Relaxed structures from a DFT study of CH2C(O)O adsorbed on Cu(111)

They can include metastable forms and reference structures, such as a clean host or a free molecule. Learned potentials proposed many of the starting structures, and made any amorphous part.

A slab (C2Cu64H2O2), relaxed in rev-vdW-DF2 with the first 32 atoms held:
70
Lattice="10.2041 0 0 -5.102 8.837 0 0 0 22.5" pbc="T T F"
Cu 1.276 0.736 6
Cu 3.826 0.736 6
Cu 6.378 0.736 6
Cu 8.929 0.736 6
Cu 0 2.946 6
Cu 2.551 2.946 6
Cu 5.102 2.946 6
Cu 7.653 2.946 6
Cu -1.276 5.155 6
Cu 1.275 5.155 6
Cu 3.826 5.155 6
Cu 6.378 5.155 6
Cu -2.551 7.364 6
Cu 0 7.364 6
Cu 2.551 7.364 6
Cu 5.102 7.364 6
Cu 0 0 8.083
Cu 2.551 0 8.083
Cu 5.102 0 8.083
Cu 7.653 0 8.083
Cu -1.276 2.209 8.083
Cu 1.275 2.209 8.083
Cu 3.826 2.209 8.083
Cu 6.378 2.209 8.083
Cu -2.551 4.418 8.083
Cu 0 4.418 8.083
Cu 2.551 4.418 8.083
Cu 5.102 4.418 8.083
Cu -3.827 6.628 8.083
Cu -1.276 6.628 8.083
Cu 1.276 6.628 8.083
Cu 3.826 6.628 8.083
Cu -0.039 1.486 10.131
Cu 2.517 1.474 10.137
Cu 5.076 1.481 10.144
Cu 7.624 1.486 10.145
Cu 3.799 3.687 10.135
Cu 6.358 3.699 10.143
Cu 5.088 5.906 10.136
Cu -3.867 8.114 10.131
Cu -1.307 8.115 10.125
Cu -1.295 3.725 10.179
Cu 1.243 3.707 10.153
Cu -2.544 5.897 10.178
Cu -0.021 5.929 10.223
Cu 2.524 5.906 10.16
Cu 1.255 8.105 10.165
Cu 3.771 8.099 10.181
Cu 1.22 0.747 12.202
Cu 8.89 0.741 12.207
Cu 3.758 0.808 12.216
Cu 6.365 0.801 12.204
Cu -0.032 2.914 12.193
Cu 2.541 2.923 12.187
Cu 5.088 2.964 12.202
Cu 7.624 2.957 12.202
Cu 1.33 5.05 12.211
Cu 3.869 5.135 12.166
Cu 6.361 5.164 12.204
Cu -2.641 7.401 12.163
Cu 5.066 7.37 12.205
Cu -0.114 7.581 12.196
Cu -1.293 5.147 12.334
Cu 2.537 7.361 12.293
O 1.522 6.237 13.84
C 0.271 6.592 14.134
O -0.661 5.701 14.168
C -0.023 7.999 14.281
H 0.81 8.64 14.583
H -0.984 8.241 14.739

A slab (C2Cu64H2O2), relaxed in rev-vdW-DF2 with the first 32 atoms held:
70
Lattice="10.2041 0 0 -5.102 8.837 0 0 0 22.5" pbc="T T F"
Cu 1.276 0.736 6
Cu 3.826 0.736 6
Cu 6.378 0.736 6
Cu 8.929 0.736 6
Cu 0 2.946 6
Cu 2.551 2.946 6
Cu 5.102 2.946 6
Cu 7.653 2.946 6
Cu -1.276 5.155 6
Cu 1.275 5.155 6
Cu 3.826 5.155 6
Cu 6.378 5.155 6
Cu -2.551 7.364 6
Cu 0 7.364 6
Cu 2.551 7.364 6
Cu 5.102 7.364 6
Cu 0 0 8.083
Cu 2.551 0 8.083
Cu 5.102 0 8.083
Cu 7.653 0 8.083
Cu -1.276 2.209 8.083
Cu 1.275 2.209 8.083
Cu 3.826 2.209 8.083
Cu 6.378 2.209 8.083
Cu -2.551 4.418 8.083
Cu 0 4.418 8.083
Cu 2.551 4.418 8.083
Cu 5.102 4.418 8.083
Cu -3.827 6.628 8.083
Cu -1.276 6.628 8.083
Cu 1.276 6.628 8.083
Cu 3.826 6.628 8.083
Cu -0.023 1.485 10.137
Cu 7.62 1.484 10.143
Cu -1.313 3.696 10.137
Cu -2.565 5.905 10.129
Cu 5.079 5.905 10.126
Cu -3.85 8.101 10.137
Cu -1.294 8.115 10.132
Cu 1.247 8.114 10.142
Cu 3.806 8.111 10.145
Cu 2.524 1.499 10.153
Cu 5.064 1.515 10.177
Cu 1.252 3.699 10.165
Cu 3.791 3.719 10.224
Cu 6.318 3.684 10.177
Cu 0.001 5.888 10.181
Cu 2.523 5.897 10.162
Cu 1.216 0.709 12.182
Cu 3.791 0.707 12.193
Cu 6.339 0.748 12.204
Cu 8.88 0.756 12.202
Cu 2.425 2.833 12.218
Cu -0.102 2.929 12.171
Cu 7.611 2.954 12.203
Cu -1.302 5.162 12.207
Cu 6.407 5.19 12.162
Cu 3.877 5.365 12.202
Cu -2.565 7.374 12.198
Cu -0.029 7.37 12.21
Cu 2.501 7.432 12.194
Cu 5.104 7.43 12.216
Cu 5.064 2.944 12.33
Cu 1.235 5.157 12.295
O 2.257 4.032 13.844
C 3.515 4.358 14.138
O 4.427 3.446 14.17
C 3.838 5.756 14.292
H 3.022 6.413 14.607
H 4.811 5.977 14.734

A slab (C2Cu64H2O2), relaxed in rev-vdW-DF2 with the first 32 atoms held:
70
Lattice="10.2041 0 0 -5.102 8.837 0 0 0 22.5" pbc="T T F"
Cu 1.276 0.736 6
Cu 3.826 0.736 6
Cu 6.378 0.736 6
Cu 8.929 0.736 6
Cu 0 2.946 6
Cu 2.551 2.946 6
Cu 5.102 2.946 6
Cu 7.653 2.946 6
Cu -1.276 5.155 6
Cu 1.275 5.155 6
Cu 3.826 5.155 6
Cu 6.378 5.155 6
Cu -2.551 7.364 6
Cu 0 7.364 6
Cu 2.551 7.364 6
Cu 5.102 7.364 6
Cu 0 0 8.083
Cu 2.551 0 8.083
Cu 5.102 0 8.083
Cu 7.653 0 8.083
Cu -1.276 2.209 8.083
Cu 1.275 2.209 8.083
Cu 3.826 2.209 8.083
Cu 6.378 2.209 8.083
Cu -2.551 4.418 8.083
Cu 0 4.418 8.083
Cu 2.551 4.418 8.083
Cu 5.102 4.418 8.083
Cu -3.827 6.628 8.083
Cu -1.276 6.628 8.083
Cu 1.276 6.628 8.083
Cu 3.826 6.628 8.083
Cu 2.521 1.485 10.144
Cu -1.296 3.701 10.121
Cu 1.255 3.692 10.134
Cu -2.57 5.907 10.145
Cu -0.025 5.893 10.139
Cu 2.529 5.898 10.121
Cu 5.07 5.91 10.135
Cu -3.857 8.117 10.143
Cu -1.299 8.121 10.143
Cu 1.246 8.119 10.137
Cu -0.059 1.481 10.181
Cu 5.091 1.492 10.191
Cu 7.617 1.513 10.2
Cu 3.832 3.674 10.181
Cu 6.355 3.688 10.185
Cu 3.785 8.14 10.165
Cu 6.3 0.616 12.213
Cu 3.757 0.738 12.196
Cu 1.229 0.755 12.214
Cu 0.016 2.985 12.188
Cu 2.512 2.957 12.203
Cu 7.745 3.132 12.208
Cu -1.282 5.23 12.214
Cu 1.255 5.165 12.193
Cu 3.793 5.173 12.196
Cu 6.325 5.246 12.174
Cu -0.056 7.346 12.18
Cu 2.521 7.311 12.168
Cu -2.596 7.401 12.206
Cu 5.058 7.397 12.205
Cu 8.884 0.754 12.307
Cu 5.054 2.967 12.321
O 7.39 1.061 13.867
C 7.021 2.309 14.146
O 5.766 2.618 14.165
C 8.05 3.309 14.3
H -1.174 2.952 14.628
H 7.732 4.26 14.73

A slab (C2Cu64H2O2), relaxed in rev-vdW-DF2 with the first 32 atoms held:
70
Lattice="10.2041 0 0 -5.102 8.837 0 0 0 22.5" pbc="T T F"
Cu 1.276 0.736 6
Cu 3.826 0.736 6
Cu 6.378 0.736 6
Cu 8.929 0.736 6
Cu 0 2.946 6
Cu 2.551 2.946 6
Cu 5.102 2.946 6
Cu 7.653 2.946 6
Cu -1.276 5.155 6
Cu 1.275 5.155 6
Cu 3.826 5.155 6
Cu 6.378 5.155 6
Cu -2.551 7.364 6
Cu 0 7.364 6
Cu 2.551 7.364 6
Cu 5.102 7.364 6
Cu 0 0 8.083
Cu 2.551 0 8.083
Cu 5.102 0 8.083
Cu 7.653 0 8.083
Cu -1.276 2.209 8.083
Cu 1.275 2.209 8.083
Cu 3.826 2.209 8.083
Cu 6.378 2.209 8.083
Cu -2.551 4.418 8.083
Cu 0 4.418 8.083
Cu 2.551 4.418 8.083
Cu 5.102 4.418 8.083
Cu -3.827 6.628 8.083
Cu -1.276 6.628 8.083
Cu 1.276 6.628 8.083
Cu 3.826 6.628 8.083
Cu -0.021 1.489 10.143
Cu 2.527 1.493 10.141
Cu 5.064 1.487 10.136
Cu 7.618 1.477 10.126
Cu -1.3 3.702 10.146
Cu 1.256 3.702 10.146
Cu 6.354 3.684 10.126
Cu -0.02 5.913 10.138
Cu 1.23 8.115 10.129
Cu 3.808 8.112 10.135
Cu 3.809 3.728 10.186
Cu -2.582 5.923 10.185
Cu 2.556 5.903 10.172
Cu 5.096 5.901 10.194
Cu -3.855 8.105 10.184
Cu -1.339 8.108 10.178
Cu 1.255 0.8 12.189
Cu 3.794 0.77 12.201
Cu 6.329 0.753 12.197
Cu 8.887 0.779 12.183
Cu 5.061 2.923 12.202
Cu 7.669 2.894 12.177
Cu -0.008 2.967 12.21
Cu 2.527 2.982 12.212
Cu 6.443 5.003 12.161
Cu -1.243 5.163 12.185
Cu 1.26 5.18 12.207
Cu -0.046 7.385 12.201
Cu 2.453 7.418 12.166
Cu 4.997 7.471 12.193
Cu 3.806 5.179 12.338
Cu -2.592 7.422 12.376
O 4.723 6.425 13.897
O 6.367 4.907 14.202
C 5.988 6.129 14.184
C -3.256 7.22 14.343
H -3.688 8.162 14.697
H -2.348 6.93 14.882

A slab (C2Cu64H2O2), relaxed in rev-vdW-DF2 with the first 32 atoms held:
70
Lattice="10.2041 0 0 -5.102 8.837 0 0 0 22.5" pbc="T T F"
Cu 1.276 0.736 6
Cu 3.826 0.736 6
Cu 6.378 0.736 6
Cu 8.929 0.736 6
Cu 0 2.946 6
Cu 2.551 2.946 6
Cu 5.102 2.946 6
Cu 7.653 2.946 6
Cu -1.276 5.155 6
Cu 1.275 5.155 6
Cu 3.826 5.155 6
Cu 6.378 5.155 6
Cu -2.551 7.364 6
Cu 0 7.364 6
Cu 2.551 7.364 6
Cu 5.102 7.364 6
Cu 0 0 8.083
Cu 2.551 0 8.083
Cu 5.102 0 8.083
Cu 7.653 0 8.083
Cu -1.276 2.209 8.083
Cu 1.275 2.209 8.083
Cu 3.826 2.209 8.083
Cu 6.378 2.209 8.083
Cu -2.551 4.418 8.083
Cu 0 4.418 8.083
Cu 2.551 4.418 8.083
Cu 5.102 4.418 8.083
Cu -3.827 6.628 8.083
Cu -1.276 6.628 8.083
Cu 1.276 6.628 8.083
Cu 3.826 6.628 8.083
Cu -0.025 1.5 10.133
Cu 2.527 1.5 10.136
Cu -1.308 3.687 10.139
Cu 3.8 3.69 10.144
Cu 6.346 3.683 10.147
Cu -2.583 5.904 10.136
Cu 5.069 5.906 10.146
Cu -3.848 8.131 10.123
Cu -1.288 8.111 10.145
Cu 3.805 8.123 10.128
Cu 5.097 1.465 10.168
Cu 7.598 1.468 10.184
Cu 1.244 3.732 10.187
Cu -0.023 5.904 10.167
Cu 2.512 5.906 10.171
Cu 1.258 8.108 10.207
Cu 1.246 0.773 12.198
Cu 3.754 0.774 12.188
Cu 8.933 0.791 12.177
Cu -0.044 2.967 12.205
Cu 2.511 2.972 12.211
Cu 5.063 2.957 12.205
Cu 7.603 2.952 12.205
Cu -1.376 5.126 12.172
Cu 3.819 5.132 12.198
Cu 6.336 5.155 12.21
Cu -2.619 7.38 12.184
Cu -0.163 7.371 12.197
Cu 2.709 7.377 12.162
Cu 5.149 7.387 12.175
Cu 1.215 5.167 12.319
Cu 6.316 0.747 12.387
O 0.626 6.545 13.882
O 2.766 7.178 14.204
C 1.523 7.478 14.177
C 6.172 0.026 14.338
H 5.146 0.125 14.707
H 6.887 0.657 14.877
